Relaxed surfaces of Rh3Cr2 (Cmcm)

Miller indices refer to the conventional cell with roughly a = 13.4 Å, b = 4.6 Å, c = 4.3 Å. A slab's termination, or an adsorbate's site, needn't be the most stable one. Unless it was free, the lattice is the bulk crystal's, which may come from another functional.

A (001) slab (24 Cr and 36 Rh atoms), relaxed in r2SCAN+rVV10:
60
Lattice="7.1582 0 0 -2.994 8.7399 0 0 0 25.0322" pbc="T T F"
Rh 4.183 0.537 7.236
Rh -0.449 1.359 7.209
Rh 2.048 2.271 7.245
Cr 4.628 3.141 7.181
Cr 0.096 4.054 7.164
Rh 2.685 4.907 7.236
Rh -1.946 5.729 7.209
Rh 0.551 6.641 7.245
Cr 3.131 7.511 7.181
Cr -1.401 8.424 7.164
Cr 5.638 0.324 9.315
Cr 1.026 1.189 9.327
Rh 3.63 2.06 9.3
Rh -1.005 2.951 9.302
Rh 1.513 3.785 9.317
Cr 4.141 4.694 9.315
Cr -0.471 5.559 9.327
Rh 2.133 6.43 9.3
Rh -2.502 7.321 9.302
Rh 0.016 8.154 9.317
Rh 4.136 0.577 11.444
Rh -0.482 1.413 11.441
Cr 4.643 3.164 11.446
Rh 2.639 4.947 11.444
Rh -1.979 5.783 11.441
Cr 3.146 7.534 11.446
Rh 2.043 2.317 11.45
Cr 0.039 4.043 11.456
Rh 0.546 6.687 11.45
Cr -1.458 8.412 11.456
Cr 5.623 0.327 13.577
Cr 1.019 1.206 13.586
Rh 3.618 2.053 13.582
Rh 6.143 2.957 13.592
Rh 1.525 3.793 13.589
Cr 4.126 4.697 13.577
Cr -0.478 5.576 13.586
Rh 2.121 6.423 13.582
Rh 4.646 7.327 13.592
Rh 0.028 8.162 13.589
Rh 4.148 0.585 15.715
Rh 6.666 1.419 15.73
Rh 2.031 2.31 15.732
Cr 4.635 3.181 15.705
Cr 0.023 4.046 15.717
Rh 2.651 4.955 15.715
Rh 5.169 5.789 15.73
Rh 0.534 6.68 15.732
Cr 3.138 7.55 15.705
Cr -1.474 8.416 15.717
Rh 3.613 2.099 17.787
Rh 6.11 3.011 17.823
Rh 1.479 3.833 17.796
Rh 2.116 6.469 17.787
Rh 4.613 7.381 17.823
Rh -0.018 8.202 17.796
Cr 5.565 0.316 17.868
Cr 1.033 1.229 17.851
Cr 4.068 4.686 17.868
Cr -0.464 5.599 17.851

A (100) slab (16 Cr and 24 Rh atoms), relaxed in r2SCAN+rVV10:
40
Lattice="4.2769 0 0 0 9.2385 0 0 0 26.477" pbc="T T F"
Rh 1.069 1.381 7.227
Rh 3.208 3.237 7.231
Rh 1.069 6.001 7.227
Rh 3.208 7.857 7.231
Cr 3.208 0.894 8.484
Cr 1.069 3.722 8.488
Cr 3.208 5.514 8.484
Cr 1.069 8.342 8.488
Rh 1.069 1.461 9.842
Rh 3.208 3.152 9.849
Rh 1.069 6.081 9.842
Rh 3.208 7.771 9.849
Cr 3.208 0.816 11.206
Cr 1.069 3.805 11.218
Cr 3.208 5.435 11.206
Cr 1.069 8.425 11.218
Rh 1.069 1.526 12.521
Rh 3.208 3.092 12.53
Rh 1.069 6.145 12.521
Rh 3.208 7.711 12.53
Rh 1.069 3.847 13.947
Rh 1.069 8.466 13.947
Rh 3.208 0.794 13.956
Rh 3.208 5.413 13.956
Cr 1.069 1.504 15.271
Cr 3.208 3.134 15.259
Cr 1.069 6.123 15.271
Cr 3.208 7.753 15.259
Rh 3.208 0.859 16.635
Rh 1.069 3.788 16.628
Rh 3.208 5.478 16.635
Rh 1.069 8.407 16.628
Cr 1.069 1.425 17.993
Cr 3.208 3.217 17.989
Cr 1.069 6.045 17.993
Cr 3.208 7.836 17.989
Rh 3.208 0.938 19.25
Rh 1.069 3.702 19.246
Rh 3.208 5.558 19.25
Rh 1.069 8.321 19.246

A (110) slab (16 Cr and 24 Rh atoms, net moment 0.3 μB), relaxed in r2SCAN+rVV10 with the first 20 atoms held:
40
Lattice="4.2769 0 0 0 7.1582 0 0 0 31.1762" pbc="T T F"
Rh 1.069 0.626 11.54
Rh 3.208 6.205 11.808
Rh 1.069 3.146 12.452
Cr 3.208 1.638 12.659
Rh 1.069 5.688 13.278
Cr 3.208 4.2 13.533
Cr 1.069 1.135 14.185
Rh 3.208 6.804 14.44
Cr 1.069 3.697 15.059
Rh 3.208 2.188 15.266
Rh 1.069 6.287 15.91
Rh 3.208 4.708 16.178
Rh 1.069 1.649 16.822
Cr 3.208 0.141 17.029
Rh 1.069 4.191 17.648
Cr 3.208 2.703 17.903
Cr 1.069 6.796 18.555
Rh 3.208 5.307 18.81
Cr 1.069 2.2 19.429
Rh 3.208 0.691 19.636
Rh 1.069 2.154 7.337
Rh 3.208 0.526 7.518
Rh 1.069 4.643 8.121
Cr 3.208 3.106 8.281
Rh 1.069 0.018 8.902
Cr 3.208 5.716 9.166
Cr 1.069 2.661 9.815
Rh 3.208 1.141 10.062
Cr 1.069 5.19 10.678
Rh 3.208 3.681 10.915
Rh 1.069 4.775 20.27
Rh 3.208 3.212 20.561
Rh 1.069 0.137 21.175
Cr 3.208 5.787 21.397
Rh 1.069 2.683 22.048
Cr 3.208 1.249 22.249
Cr 1.069 5.236 22.933
Rh 3.208 3.842 23.14
Cr 1.069 0.704 23.783
Rh 3.208 6.416 23.847

A (510) slab (24 Cr and 36 Rh atoms, net moment 0.6 μB), relaxed in r2SCAN+rVV10:
60
Lattice="4.2769 0 0 0 13.396 0 0 0 26.8444" pbc="T T F"
Cr 3.208 3.919 7.246
Cr 3.208 11.974 7.208
Rh 3.208 1.219 7.29
Rh 3.208 6.622 7.309
Rh 3.208 9.265 7.265
Rh 1.069 5.204 7.931
Rh 1.069 7.928 7.932
Cr 1.069 2.491 8.043
Cr 1.069 10.552 8.019
Rh 1.069 13.168 7.967
Cr 3.208 7.982 9.454
Rh 3.208 10.678 9.521
Cr 3.208 13.349 9.521
Rh 3.208 2.598 9.553
Rh 3.208 5.3 9.575
Rh 1.069 1.232 10.32
Rh 1.069 3.97 10.324
Cr 1.069 6.59 10.298
Rh 1.069 9.247 10.312
Cr 1.069 11.972 10.327
Cr 3.208 3.982 11.844
Rh 3.208 6.695 11.835
Cr 3.208 9.347 11.83
Rh 3.208 11.998 11.844
Rh 3.208 1.311 11.915
Cr 1.069 7.973 12.646
Rh 1.069 10.639 12.604
Cr 1.069 2.603 12.661
Rh 1.069 5.269 12.657
Rh 1.069 13.357 12.681
Rh 3.208 2.702 14.187
Cr 3.208 5.368 14.183
Rh 3.208 8.01 14.163
Rh 3.208 10.728 14.24
Cr 3.208 13.394 14.198
Rh 1.069 6.66 14.929
Rh 1.069 1.276 15.009
Cr 1.069 3.989 15.001
Rh 1.069 9.369 15.001
Cr 1.069 12.02 15.014
Cr 3.208 1.381 16.547
Rh 3.208 4.002 16.52
Rh 3.208 6.739 16.524
Cr 3.208 9.395 16.518
Rh 3.208 12.12 16.532
Rh 1.069 2.671 17.27
Rh 1.069 5.374 17.291
Cr 1.069 8.018 17.323
Rh 1.069 10.689 17.323
Cr 1.069 13.386 17.39
Cr 3.208 5.48 18.801
Cr 3.208 10.815 18.825
Rh 3.208 0.043 18.913
Rh 3.208 2.767 18.914
Rh 3.208 8.2 18.877
Rh 1.069 1.349 19.535
Cr 1.069 4.052 19.599
Rh 1.069 6.752 19.555
Cr 1.069 9.393 19.636
Rh 1.069 12.102 19.579
